Relaxed point defects in Hf12ZrN7 (R-3)

Each is one defect in a periodic cell, named by the atoms that it adds and removes. Nearby atoms may have rearranged, and its site needn't be the most stable one. Unless it was free, the lattice is the bulk crystal's, which may come from another functional.

One N vacancy (Hf48N27Zr4), relaxed in r2SCAN:
79
Lattice="5.7614 9.979 0 -11.5228 0 0 23.0456 13.3054 10.526" pbc="T T T"
Hf -3.092 0.775 0.024
Hf -6.155 1.589 0.021
Hf -9.292 2.261 0.021
Hf -4.046 3.861 0.022
Hf -7.072 4.546 0.011
Hf -4.914 6.92 0.04
Zr 5.762 9.972 0.006
N -4.42 2.051 1.301
N -7.532 2.81 1.299
N -5.324 5.128 1.305
N -0.003 6.649 1.313
N 5.327 8.18 1.337
N 7.539 10.489 1.325
N 4.425 11.264 1.331
Zr 5.765 3.333 2.636
Hf -0.404 4.903 2.649
Hf 4.881 6.391 2.601
Hf 7.067 8.77 2.64
Hf 4.045 9.452 2.603
Hf 9.31 11.018 2.596
Hf 6.169 11.723 2.599
Hf 3.087 12.54 2.588
Hf 2.669 4.09 2.66
Hf -3.548 5.61 2.665
Hf 1.711 7.17 2.651
Hf -1.31 7.865 2.658
Hf 0.871 10.245 2.664
N 1.329 5.371 3.933
N -1.789 6.15 3.94
N 0.441 8.456 3.932
N 5.73 10.012 3.919
N 11.1 11.508 3.968
N 13.299 13.83 3.97
N 10.182 14.576 3.957
Hf 10.646 9.707 5.24
Hf 12.844 12.097 5.244
Hf 9.825 12.782 5.231
Hf 15.059 14.377 5.227
Hf 8.84 15.84 5.223
Zr 11.514 6.662 5.264
Hf 8.399 7.466 5.317
Hf 5.36 8.207 5.255
Hf 2.226 8.929 5.293
Hf 7.508 10.542 5.255
Hf 4.479 11.177 5.304
Hf 6.617 13.574 5.292
Hf 11.918 15.095 5.267
N 3.973 9.461 6.562
N 6.199 11.8 6.563
N 11.526 13.289 6.573
N 16.831 14.84 6.602
N 19.076 17.142 6.59
N 15.966 17.925 6.587
Hf 20.878 17.664 7.833
Zr 17.264 10.001 7.911
Hf 14.201 10.746 7.927
Hf 11.121 11.555 7.926
Hf 7.971 12.231 7.917
Hf 16.412 13.044 7.866
Hf 13.233 13.816 7.919
Hf 10.222 14.508 7.911
Hf 18.598 15.413 7.868
Hf 15.562 16.142 7.869
Hf 12.414 16.869 7.915
Hf 17.706 18.369 7.866
Hf 14.646 19.202 7.886
N 12.861 12.008 9.201
N 9.738 12.79 9.188
N 11.964 15.085 9.204
N 17.299 16.634 9.206
N 22.622 18.144 9.226
N 24.825 20.474 9.232
N 21.704 21.229 9.235
Hf 22.181 16.359 10.474
Hf 24.359 18.735 10.495
Hf 21.336 19.408 10.497
Hf 26.582 21.015 10.504
Hf 23.449 21.701 10.503
Hf 20.366 22.495 10.498
